Relaxed structures: amorphous SiO2/HfO2 with an oxide layer of 75% Ge and 25% Ho

Each slab has the added oxide between SiO2 below and HfO2 above. Learned potentials melted, quenched and relaxed it. DFT then relaxed only its middle, for up to 12 steps.

A slab (Ge6Hf24Ho2O111Si24), relaxed in r2SCAN:
167
Lattice="10.5 0 0 0 10.5 0 0 0 29" pbc="T T F"
O 0.84 8.941 5.111
O 9.098 7.178 5.353
O 5.346 7.885 5.43
O 3.725 9.862 5.374
O 8.989 4.465 5.615
O 6.382 10.398 5.565
O 1.665 0.791 5.678
O 8.192 1.866 5.77
O 2.261 3.598 5.842
O 4.191 5.452 5.806
O 6.791 5.821 5.831
Si 2.143 9.735 5.815
Si 9.937 8.491 5.89
Si 5.168 9.394 5.998
O 8.937 9.77 5.979
Si 8.383 5.905 6.1
Si 5.375 6.476 6.229
Si 7.77 0.373 6.279
Si 1.586 2.216 6.44
Si 9.028 3.075 6.467
O 0.037 2.566 6.646
Si 2.922 4.879 6.634
O 1.899 6.135 6.873
O 2.336 8.826 7.176
O 10.449 7.977 7.344
O 5.347 9.317 7.626
O 8.534 5.994 7.725
Si 1.474 7.513 7.653
O 2.355 1.893 7.826
O 5.153 6.781 7.826
O 7.542 0.557 7.874
O 8.458 3.424 7.965
O 3.437 4.273 8.065
Si 5.214 8.133 8.741
Si 8.52 4.809 8.835
Si 2.932 2.97 8.88
O 10.019 0.317 9.034
Si 8.42 0.159 9.169
O 1.666 7.31 9.234
O 4.072 8.936 9.604
O 4.146 2.288 9.692
O 9.868 4.439 9.723
O 8.261 9.122 9.693
O 1.79 3.503 9.895
O 7.38 5.166 9.9
O 6.206 7.725 9.91
O 1.883 10.482 9.926
O 7.933 1.141 10.348
Si 0.394 0.352 10.417
Si 0.364 3.527 10.63
Si 3.125 9.713 10.65
O 3.113 5.894 10.818
Si 1.971 7.078 10.829
Si 7.291 8.471 10.809
O 0.164 1.906 10.989
Si 4.351 1.965 11.273
O 3.763 0.447 11.538
Si 7.255 5.618 11.458
O 2.568 8.471 11.522
Si 7.148 0.835 11.718
O 5.889 1.821 11.692
O 0.639 6.865 11.666
O 7.853 7.201 11.688
O 6.781 9.702 11.748
O 10.475 10.005 11.734
O 5.723 5.455 11.871
Ge 4.031 5.038 12.043
O 3.784 3.279 12.062
O 0.296 4.106 12.139
O 8.206 4.676 12.336
O 8.019 1.095 13.021
Ho 10.244 8.129 13.112
Si 9.562 4.406 13.18
Ho 10.449 1.152 13.5
O 3.487 5.713 13.502
O 9.82 5.801 14.021
O 4.093 8.595 14.144
O 9.467 3.154 14.159
O 9.436 9.882 14.295
O 2.387 0.566 14.476
O 5.438 0.683 14.712
O 1.339 8.331 14.666
Ge 3.891 10.201 14.735
Hf 7.553 0.011 14.753
Hf 3.031 6.997 14.834
O 5.24 4.322 15.41
O 0.376 1.614 15.506
O 1.504 5.827 15.48
O 7.25 8.663 15.453
Si 10.422 5.795 15.594
O 7.85 1.509 15.929
Hf 5.338 2.41 16.125
O 9.836 7.269 16.085
Ge 0.65 8.435 16.328
O 3.455 2.306 16.491
Hf 9.498 2.666 16.486
O 9.845 4.622 16.501
O 4.087 6.602 16.508
O 3.634 10.01 16.492
Hf 1.949 1.027 16.686
Ge 5.461 5.211 16.905
Ge 7.352 7.957 17.023
O 6.947 6.239 17.148
O 0.525 9.907 17.21
O 1.795 7.817 17.51
O 6.265 3.647 17.561
O 5.615 1.202 17.768
O 0.51 2.065 17.855
O 6.109 8.885 17.929
Ge 3.311 6.636 18.21
O 8.557 8.388 18.215
O 8.564 2.652 18.389
Hf 4.51 10.046 18.378
O 2.035 5.49 18.527
O 4.815 5.6 18.571
O 2.668 0.224 18.685
O 8.856 5.556 19.133
O 3.545 8.189 19.136
Hf 6.801 2.021 19.212
Hf 1.564 9.082 19.326
Hf 0.291 5.509 19.499
Hf 6.947 5.514 19.504
O 8.302 0.536 19.627
Hf 10.043 1.811 19.575
Hf 7.388 9.201 19.66
O 5.792 0.096 19.99
O 0.452 0.095 20.078
O 0.283 3.629 20.127
O 6.228 3.71 20.121
O 6.449 7.329 20.084
O 0.586 7.413 20.064
O 1.978 1.989 21.72
O 7.227 2 21.712
O 1.98 5.495 21.719
O 7.23 5.486 21.712
O 1.976 8.991 21.72
O 7.224 8.988 21.711
O 4.7 1.993 21.907
O 9.952 1.993 21.906
O 4.703 5.492 21.904
O 9.955 5.494 21.911
O 4.699 8.993 21.907
O 9.95 8.993 21.906
Hf 0.57 0.243 22.202
Hf 5.816 0.243 22.195
Hf 0.572 3.743 22.202
Hf 5.823 3.742 22.197
Hf 0.571 7.244 22.204
Hf 5.819 7.243 22.194
Hf 3.238 1.991 23.302
Hf 8.485 1.992 23.296
Hf 3.24 5.491 23.3
Hf 8.484 5.49 23.298
Hf 3.234 8.991 23.303
Hf 8.483 8.991 23.295
O 1.943 0.241 23.674
O 4.386 0.242 23.727
O 7.193 0.244 23.66
O 9.633 0.242 23.724
O 1.949 3.744 23.672
O 4.39 3.741 23.725
O 7.196 3.744 23.673
O 9.637 3.74 23.726
O 1.946 7.244 23.675
O 4.388 7.241 23.723
O 7.194 7.24 23.664
O 9.635 7.244 23.727

A slab (Ge6Hf24Ho2O111Si24), relaxed in r2SCAN:
167
Lattice="10.5 0 0 0 10.5 0 0 0 29" pbc="T T F"
O 9.739 0.756 5.156
O 1.187 9.284 5.286
O 9.006 8.667 5.484
O 8.738 3.546 5.583
O 8.251 6.157 5.567
Si 10.173 9.781 5.742
O 2.245 6.961 5.943
O 3.973 8.956 5.885
O 6.047 0.08 6.001
Si 9.345 2.083 6.066
O 5.645 2.652 6.092
O 3.972 4.904 6.092
O 6.487 8.022 6.154
Si 2.411 8.58 6.157
Si 8.047 7.609 6.281
Si 8.325 4.835 6.504
O 3.032 2.526 6.61
Si 5.438 9.182 6.56
O 0.265 2.458 6.732
Si 4.377 3.445 6.724
Si 6.451 1.424 6.804
O 8.058 1.578 6.927
Si 2.793 5.747 6.871
O 1.712 4.614 7.343
Si 1.647 2.975 7.365
O 6.914 4.845 7.351
O 10.213 9.863 7.363
O 9.506 5.06 7.617
O 2.159 9.079 7.693
O 8.411 7.379 7.89
O 3.34 6.514 8.183
O 5.422 9.258 8.203
O 5.941 1.275 8.337
O 4.755 3.789 8.284
O 0.404 7.352 8.286
Si 0.667 8.96 8.307
Si 9.608 6.411 8.515
Si 6.05 4.673 8.732
O 1.731 2.239 8.794
Si 5.962 10.4 9.206
O 7.178 3.858 9.534
O 5.456 5.968 9.546
Si 3.908 6.515 9.687
O 0.538 9.523 9.766
O 7.423 9.964 9.823
O 9.516 5.893 10.014
Si 1.594 2.547 10.428
O 3.696 7.973 10.42
O 4.998 0.172 10.478
O 3.071 5.551 10.715
O 0.55 3.778 10.755
O 8.089 1.684 10.904
O 3.106 2.798 11.038
Si 7.433 3.161 10.954
Si 8.021 0.111 11.203
O 1.061 1.176 11.162
Si 0.589 10.133 11.23
Si 9.879 4.886 11.256
O 5.927 3.019 11.49
O 8.536 4.053 11.694
O 9.486 10.073 11.705
Si 3.19 8.41 11.918
Si 4.41 2.897 12.03
O 1.724 9.169 11.982
Si 5.188 0.097 12.088
Si 3.145 5.46 12.338
O 6.815 10.278 12.336
O 10.174 5.868 12.456
O 4.298 9.359 12.625
O 4.536 1.424 12.754
O 4.285 4.372 12.752
O 3.328 7.038 12.852
O 1.868 4.946 13.155
O 7.895 7.287 14.271
Ho 10.041 6.556 14.414
O 7.94 0.869 14.522
O 9.903 8.925 14.538
O 2.758 2.77 14.707
Hf 7.823 9.392 14.71
Ge 2.037 4.329 14.783
O 5.7 2.23 15.254
O 1.51 7.606 15.283
O 5.933 8.469 15.28
O 8.423 3.462 15.476
Ge 7.384 2.057 15.644
O 0.548 4.779 15.604
Ho 3.775 7.449 15.647
Ge 6.891 6.92 15.731
O 5.479 5.819 15.84
Ge 0.643 9.045 15.783
O 2.939 5.376 15.907
O 1.715 10.379 16.062
Hf 3.986 2.174 16.197
O 8.694 6.075 16.211
O 8.296 9.499 16.517
Ge 8.752 4.474 16.874
O 4.148 0.378 17.257
O 7.613 1.645 17.372
O 2.438 3.037 17.443
O 6.664 7.08 17.522
O 4.868 3.277 17.581
Hf 1.656 4.88 17.595
O 3.262 8.321 17.601
O 0.124 8.911 17.573
O 10.174 4.022 17.838
O 7.3 4.303 17.882
Hf 5.479 5.302 17.991
Hf 1.967 10.271 18.126
Hf 8.82 0.03 18.156
O 0.202 0.956 18.317
O 3.49 5.508 18.415
O 6.795 9.791 18.497
Ge 5.197 10.488 18.657
O 1.308 6.485 18.88
O 2.717 1.103 19.325
Hf 7.058 2.755 19.308
Hf 3.554 2.872 19.303
O 8.707 6.76 19.285
Hf 7.06 7.875 19.319
Hf 10.3 2.677 19.435
Hf 3.361 7.424 19.367
Hf 10.375 7.759 19.372
O 5.377 1.491 19.512
O 5.342 6.724 19.534
O 8.59 1.44 19.638
O 1.651 3.792 19.759
O 1.721 8.995 19.772
O 4.728 9.206 19.763
O 8.864 9.244 19.767
O 8.719 3.87 19.942
O 5.358 4.028 19.852
O 3.467 2.758 21.484
O 6.955 2.756 21.487
O 10.442 2.758 21.481
O 3.477 8.01 21.477
O 6.967 8.007 21.482
O 10.457 8.008 21.479
O 3.463 0.037 21.67
O 6.961 0.037 21.679
O 10.458 0.036 21.672
O 3.465 5.285 21.68
O 6.961 5.286 21.685
O 10.46 5.284 21.679
Hf 1.71 4.177 21.964
Hf 5.213 4.172 21.973
Hf 8.707 4.171 21.97
Hf 1.711 9.427 21.957
Hf 5.213 9.423 21.96
Hf 8.709 9.422 21.963
Hf 3.459 1.508 23.065
Hf 6.957 1.509 23.072
Hf 10.454 1.509 23.064
Hf 3.468 6.763 23.064
Hf 6.965 6.763 23.071
Hf 10.463 6.761 23.065
O 1.702 2.808 23.431
O 5.207 2.805 23.449
O 8.701 2.806 23.448
O 1.718 8.061 23.428
O 5.218 8.059 23.44
O 8.714 8.058 23.442
O 1.708 0.368 23.482
O 5.205 0.362 23.488
O 8.71 0.363 23.49
O 1.714 5.621 23.488
O 5.212 5.617 23.496
O 8.716 5.615 23.494

A slab (Ge6Hf24Ho2O111Si24), relaxed in r2SCAN:
167
Lattice="10.5 0 0 0 10.5 0 0 0 29" pbc="T T F"
O 8.508 2.124 5.398
O 2.84 7.321 5.448
O 8 7.351 5.409
O 0.157 7.94 5.366
O 0.565 1.267 5.553
O 5.884 2.443 5.638
O 5.411 6.386 5.613
O 2.162 9.77 5.562
O 3.276 1.653 5.769
O 7.429 4.682 5.766
O 9.048 9.944 5.764
Si 1.643 8.293 5.945
Si 9.534 1 6.031
Si 9.2 8.319 6.015
Si 7.337 3.072 6.072
Si 6.974 6.236 6.085
Si 1.981 0.748 6.178
Si 3.934 6.487 6.308
O 3.195 5.057 6.533
Si 4.66 1.943 6.587
O 4.979 0.571 7.403
O 1.437 8.235 7.542
O 9.583 1.3 7.635
O 9.196 7.953 7.618
O 7.467 2.858 7.68
O 4.41 3.12 7.677
O 7.012 6.582 7.686
O 4.149 7.168 7.749
O 1.915 0.639 7.823
Si 3.121 4.091 7.821
O 1.792 3.168 7.952
O 7.395 0.229 8.25
Si 8.22 1.629 8.438
Si 8.152 7.243 8.646
Si 5.835 0.018 8.656
Si 1.863 1.843 8.915
O 5.566 8.965 9.007
Si 4.271 8.013 9.125
Si 1.555 8.371 9.111
O 3.211 4.877 9.204
O 3.018 9.034 9.383
O 0.295 9.249 9.593
O 8.187 8.536 9.746
O 1.591 6.906 9.797
O 5.672 0.997 9.904
O 3.139 1.724 9.861
O 8.374 2.171 9.921
O 8.247 6.072 9.855
O 0.653 1.734 9.977
Si 2.841 5.967 10.336
O 4.186 6.949 10.351
Si 9.47 9.133 10.517
Si 4.446 1.552 10.752
O 9.437 0.154 11.195
Si 0.419 0.846 11.285
O 4.777 3.034 11.278
Si 8.16 5.596 11.439
O 2.397 5.296 11.69
O 6.899 4.512 11.806
O 9.437 4.658 11.806
O 9.897 8.269 11.784
O 1.558 10.347 11.75
O 4.302 0.369 11.883
Ho 8.49 2.642 11.906
O 0.223 1.949 12.515
Si 5.753 3.502 12.489
O 7.978 6.819 12.518
Ge 2.938 10.256 12.803
O 6.616 2.164 12.924
Si 9.279 7.621 13.125
Ho 0.96 5.016 13.171
O 2.853 8.586 13.288
O 10.403 6.7 13.707
O 4.842 3.661 13.794
O 2.984 0.957 14.04
Si 0.194 2.027 14.174
O 9.401 3.024 14.229
O 9.002 8.824 14.261
Hf 4.806 1.69 14.466
O 1.453 3.016 14.615
O 2.38 5.969 14.585
Ge 2.468 7.646 14.72
O 0.118 0.55 14.79
O 5.431 10.293 14.914
O 7.769 5.426 15.315
Ge 10.151 9.475 15.404
O 1.021 8.345 15.638
Ge 8.782 4.04 15.702
O 10.446 4.926 15.783
O 3.897 8.099 15.768
O 6.651 8.1 15.782
Si 5.328 9.019 15.843
O 7.62 2.712 16.022
O 4.219 2.056 16.226
Ge 1.186 3.779 16.224
Hf 7.285 6.583 16.827
O 0.018 2.595 16.864
O 9.784 9.558 17.155
O 2.425 3.988 17.429
O 5.112 9.283 17.476
O 8.552 4.424 17.605
O 2.094 6.522 17.606
O 5.369 6.461 17.59
O 9.085 7.022 17.664
Hf 7.284 2.717 17.948
O 5.522 3.813 17.892
Hf 0.475 7.712 17.871
O 2.135 9.055 17.891
Hf 3.742 7.66 17.993
Hf 3.949 2.401 18.11
O 1.957 1.577 18.189
O 5.975 1.274 18.298
O 8.879 1.513 18.553
Ge 0.218 2.129 18.567
Hf 2.096 5.104 19.204
Hf 9.164 10.102 19.182
Hf 5.519 5.203 19.294
Hf 8.953 5.368 19.304
O 7.225 6.326 19.256
Hf 5.508 10.144 19.274
Hf 2.148 10.385 19.334
O 0.348 6.182 19.368
O 3.885 0.891 19.531
O 3.737 6.255 19.536
O 0.323 3.606 19.58
O 0.198 8.809 19.643
O 7.36 9.329 19.637
O 3.701 3.72 19.74
O 3.894 8.861 19.74
O 0.308 0.782 19.757
O 7.369 3.773 19.782
O 2.06 4.839 21.389
O 5.557 4.846 21.386
O 9.059 4.84 21.384
O 2.061 10.088 21.388
O 5.558 10.095 21.384
O 9.055 10.091 21.385
O 2.058 2.311 21.58
O 5.557 2.318 21.579
O 9.059 2.314 21.581
O 2.058 7.561 21.582
O 5.558 7.568 21.585
O 9.058 7.563 21.575
Hf 0.309 3.428 21.87
Hf 3.807 3.431 21.87
Hf 7.309 3.432 21.867
Hf 0.309 8.677 21.867
Hf 3.807 8.68 21.872
Hf 7.309 8.682 21.868
Hf 2.058 0.841 22.972
Hf 5.557 0.845 22.969
Hf 9.057 0.842 22.97
Hf 2.057 6.091 22.974
Hf 5.557 6.095 22.973
Hf 9.057 6.093 22.967
O 0.308 4.798 23.341
O 3.809 4.799 23.345
O 7.308 4.8 23.341
O 0.306 10.047 23.339
O 3.809 10.049 23.345
O 7.308 10.05 23.343
O 0.308 1.989 23.399
O 3.807 1.991 23.396
O 7.307 1.992 23.394
O 0.305 7.24 23.396
O 3.806 7.24 23.4
O 7.311 7.242 23.395

A slab (Ge6Hf24Ho2O111Si24), relaxed in r2SCAN:
167
Lattice="10.5 0 0 0 10.5 0 0 0 30" pbc="T T F"
O 2.934 7.616 5.487
O 2.021 5.082 5.64
O 2.283 10.496 5.855
O 10.009 3.853 6.005
O 4.697 5.555 6.045
Si 3.159 6.142 6.17
O 1.854 2.555 6.26
O 7.084 4.106 6.261
Si 1.091 3.98 6.438
Si 2.674 8.983 6.368
O 6.705 0.15 6.619
Si 2.622 1.268 6.838
O 4.266 1.364 6.826
O 9.384 10.019 6.815
Si 8.585 3.684 6.852
Si 6.032 5.204 6.935
O 4.204 9.258 6.946
Si 5.177 0.056 7.225
O 8.49 2.088 7.196
O 6.965 6.523 7.188
O 1.292 8.655 7.2
Si 8.154 0.487 7.346
O 9.471 7.399 7.418
Si 10.236 8.835 7.611
O 2.877 6.383 7.758
O 1.141 4.42 8.005
O 8.774 4.814 8.032
Si 8.352 6.4 8.051
O 2.164 1.002 8.398
O 5.543 4.683 8.408
Si 2.068 5.465 8.821
O 5.476 10.496 8.788
O 8.065 0.122 8.924
O 10.206 9.215 9.192
O 8.073 6.989 9.494
O 3.157 4.549 9.573
O 6.514 2.493 9.687
Si 4.736 4.854 9.846
Si 5.636 1.133 9.916
O 1.196 6.279 9.93
Si 9.381 10.372 9.899
O 0.032 1.012 9.957
Si 2.51 1.031 9.981
O 4.081 1.597 10.281
O 8.994 2.724 10.272
O 4.89 6.408 10.305
O 2.568 10.063 10.593
Si 7.575 3.274 10.729
O 7.598 4.898 10.931
O 1.81 2.118 11
Si 10.439 2.28 11.04
Si 8.054 6.471 11.004
O 6.271 0.361 11.187
O 4.944 3.999 11.204
Si 0.708 6.766 11.418
O 9.006 9.946 11.412
O 0.202 3.861 11.484
O 9.568 6.723 11.57
Si 5.244 7.188 11.668
O 6.878 7.396 11.688
O 1.441 8.159 11.744
O 4.212 8.428 11.739
Si 2.741 9.125 11.899
O 7.263 2.639 12.189
Ho 3.542 2.872 12.275
Si 6.722 1.159 12.504
O 10.078 1.547 12.496
O 1.249 5.9 12.71
Si 9.312 0.148 12.869
Ge 0.469 4.382 13.09
O 5.034 6.386 13.098
O 5.275 1.418 13.239
O 2.66 9.884 13.321
O 7.783 0.421 13.443
O 1.723 3.427 13.836
O 9.51 4.486 14.039
O 10.098 9.828 13.976
O 7.745 6.55 14.172
Ge 6.062 6.879 14.416
O 3.875 2.923 14.621
Ge 5.36 2.095 14.876
O 5.813 8.536 14.871
O 6.584 3.348 14.971
Ho 1.386 9.802 15.001
Ge 9.025 5.811 15.063
O 10.178 6.968 15.571
Hf 2.202 3.22 15.848
O 5.628 5.85 15.782
O 5.797 0.873 15.971
O 1.26 1.355 16.039
O 8.771 2.018 16.282
Ge 7.683 3.332 16.288
O 0.761 4.402 16.34
O 3.052 5.501 16.291
O 8.41 4.935 16.549
Hf 5.628 9.495 16.578
O 1.8 8.358 16.656
Si 4.426 6.183 16.791
Hf 1.129 6.35 16.843
O 4.415 7.765 17.088
O 3.891 2.806 17.287
Hf 10.26 1.595 17.486
O 7.294 9.214 17.504
O 4.018 10.315 17.674
O 6.805 3.487 17.874
Ge 5.076 3.733 18.19
O 4.904 5.506 18.274
O 1.459 2.455 18.399
O 10.198 6.131 18.421
Hf 3.034 8.58 18.516
O 9.69 10.47 18.545
O 2.19 6.699 18.562
O 9.57 3.147 18.67
Hf 3.211 1.288 18.851
Hf 8.589 4.892 18.938
Hf 8.46 8.59 18.934
O 7.523 6.723 19.034
O 1.868 10.172 18.953
O 4.947 8.51 19.551
O 4.69 3.031 19.714
O 10.255 8.328 20.009
Hf 0.958 6.553 20.139
Hf 0.605 3.183 20.191
Hf 5.822 6.889 20.218
O 4.249 0.655 20.445
O 1.97 4.738 20.412
Hf 0.357 10.285 20.368
O 7.272 4.339 20.537
O 7.372 8.994 20.513
O 1.877 1.522 20.566
O 2.555 7.999 20.575
O 9.793 4.898 20.652
O 9.807 1.466 20.857
O 4.765 5.451 21.377
Hf 5.626 10.024 21.352
Hf 5.694 3.428 21.463
O 6.57 1.629 21.634
O 7.15 6.634 21.82
O 5.133 8.084 22.056
O 1.606 9.892 22.054
O 1.241 3.248 22.18
O 1.46 6.508 22.194
O 9.617 9.867 22.178
Hf 2.818 1.256 22.316
Hf 8.456 4.936 22.434
O 9.503 6.726 22.432
Hf 8.423 1.113 22.469
O 3.866 3.074 22.469
Hf 2.76 4.869 22.494
Hf 3.049 8.293 22.503
O 9.112 3.032 22.673
O 4.044 10.217 22.741
Hf 8.119 8.236 22.839
O 7.116 10.029 22.837
O 6.547 4.448 23.214
Hf 5.674 6.312 23.293
O 3.679 6.459 23.554
Hf 0.424 9.966 23.767
Hf 0.249 3.081 23.874
Hf 0.363 6.619 23.893
O 1.637 1.297 23.979
O 1.718 8.344 24.133
O 9.633 1.116 24.161
O 1.629 4.723 24.202
O 9.653 4.907 24.214
O 6.949 7.439 24.244
O 9.691 8.376 24.318

A slab (Ge6Hf24Ho2O111Si24), relaxed in r2SCAN:
167
Lattice="10.5 0 0 0 10.5 0 0 0 29" pbc="T T F"
O 0.076 7.246 5.031
O 2.615 6.814 5.207
O 3.907 4.44 5.611
O 7.717 6.801 5.56
O 5.443 2.107 5.698
O 6.523 4.466 5.748
O 1.752 9.341 5.673
O 5.176 6.732 5.849
Si 1.427 7.761 5.782
O 3.986 0.092 5.857
Si 3.738 6.014 6.039
Si 9.23 7.217 5.96
O 6.92 10.473 6.043
O 9.103 8.836 6.146
Si 5.208 3.607 6.174
Si 6.545 5.991 6.316
Si 5.449 0.635 6.377
Si 2.524 10.424 6.604
O 1.488 1.186 6.83
Si 8.323 10.082 6.814
O 9.348 0.839 7.016
O 10.342 3.313 7.044
O 9.539 5.99 7.004
O 1.266 7.563 7.399
Si 0.108 1.765 7.525
O 3.376 6.123 7.624
O 5.057 3.62 7.791
Si 10.142 4.735 7.825
O 5.37 0.556 7.996
O 6.45 5.825 7.967
O 2.964 9.984 8.123
O 7.96 9.428 8.24
O 1.083 5.178 8.435
Si 2.001 6.512 8.395
Si 5.653 4.68 8.854
Si 4.172 0.146 9.002
O 0.454 1.998 9.102
O 9.19 4.778 9.165
O 3.775 1.619 9.504
O 10.18 8.792 9.491
O 4.131 4.463 9.695
Si 8.696 9.421 9.669
O 2.043 7.34 9.781
O 8.725 0.49 10.085
O 6.552 4.35 10.174
O 4.528 9.605 10.185
Si 3.758 2.987 10.347
Si 0.702 7.983 10.492
Si 0.795 2.557 10.599
Si 9.704 5.192 10.666
O 10.361 6.647 10.878
O 7.906 8.671 10.892
O 2.299 2.901 10.97
O 0.163 3.964 11.035
Si 9.107 1.095 11.53
O 0.188 1.396 11.557
O 4.819 2.883 11.573
Si 5.767 4.196 11.645
O 1.102 9.063 11.605
O 8.354 2.488 11.72
Si 4.579 9.41 11.812
O 8.616 5.132 11.862
O 5.047 5.585 11.933
Si 7.526 9.359 12.33
O 6.038 9.975 12.254
O 4.367 7.92 12.389
O 3.432 10.289 12.502
O 8.624 0.027 12.647
Si 8.243 3.788 12.663
O 6.68 3.913 12.961
Ge 1.776 9.935 13.006
Si 4.455 6.477 13.126
O 2.978 5.822 13.479
O 7.561 8.33 13.557
O 1.514 0.957 13.746
O 9.034 3.573 14.053
O 1.258 8.74 14.166
O 5.388 6.404 14.446
O 1.365 3.904 14.877
Ge 2.18 5.525 14.998
O 8.473 6.474 15.15
Ge 10.235 3.374 15.243
Ge 8.032 8.181 15.208
O 0.989 6.641 15.534
O 3.454 7.759 15.54
Ho 2.278 1.621 15.562
Ge 1.793 8.297 15.784
O 0.057 1.802 15.859
O 9.253 9.17 15.851
O 3.345 5.168 16.294
Hf 4.863 6.742 16.329
O 2.404 10.081 16.259
O 6.632 8.274 16.378
Ge 8.188 5.496 16.502
O 9.473 4.249 16.612
O 6.568 4.938 16.77
Ho 9.864 0.196 17.165
O 2.741 2.629 17.528
O 1.584 8.166 17.643
O 4.549 8.249 17.966
Hf 6.282 9.538 18.038
O 7.918 0.201 18.097
O 4.674 0.276 18.124
O 8.541 6.089 18.12
O 1.08 5.598 18.181
O 4.675 5.752 18.24
Hf 2.845 4.419 18.333
Hf 2.859 9.722 18.298
O 1.1 0.18 18.396
O 9.836 2.24 18.492
O 6.356 2.375 18.569
Hf 10.027 4.329 18.756
Hf 6.242 4.367 18.766
O 4.418 3.611 19.497
O 8.136 3.782 19.495
Hf 1.148 7.173 19.51
O 6.632 8.285 19.514
O 9.916 8.258 19.54
Hf 8.089 1.701 19.625
O 1.257 3.554 19.552
Hf 4.736 1.647 19.677
Hf 0.983 1.593 19.767
Hf 4.539 7.122 19.752
Hf 8.342 7.197 19.831
O 2.829 8.389 19.877
O 2.913 0.721 20.122
O 2.901 5.86 20.141
O 6.351 5.808 20.238
O 6.37 0.567 20.284
O 9.934 5.758 20.267
O 9.782 0.669 20.357
O 1.134 1.786 21.904
O 4.625 1.786 21.903
O 8.131 1.782 21.901
O 1.137 7.034 21.885
O 4.62 7.034 21.886
O 8.13 7.028 21.883
O 1.132 4.504 22.096
O 4.632 4.505 22.097
O 8.132 4.499 22.087
O 1.135 9.758 22.087
O 4.63 9.759 22.087
O 8.132 9.754 22.08
Hf 2.882 0.377 22.384
Hf 6.383 0.372 22.379
Hf 9.884 0.371 22.38
Hf 2.882 5.622 22.375
Hf 6.383 5.616 22.37
Hf 9.882 5.615 22.37
Hf 1.132 3.034 23.491
Hf 4.632 3.035 23.49
Hf 8.132 3.032 23.487
Hf 1.134 8.281 23.471
Hf 4.63 8.283 23.472
Hf 8.133 8.28 23.466
O 2.881 6.989 23.85
O 6.38 6.987 23.837
O 9.883 6.984 23.838
O 2.881 1.739 23.866
O 6.382 1.736 23.857
O 9.882 1.734 23.859
O 2.882 4.184 23.91
O 6.385 4.181 23.909
O 9.879 4.18 23.908
O 2.882 9.431 23.903
O 6.384 9.427 23.898
O 9.881 9.425 23.896
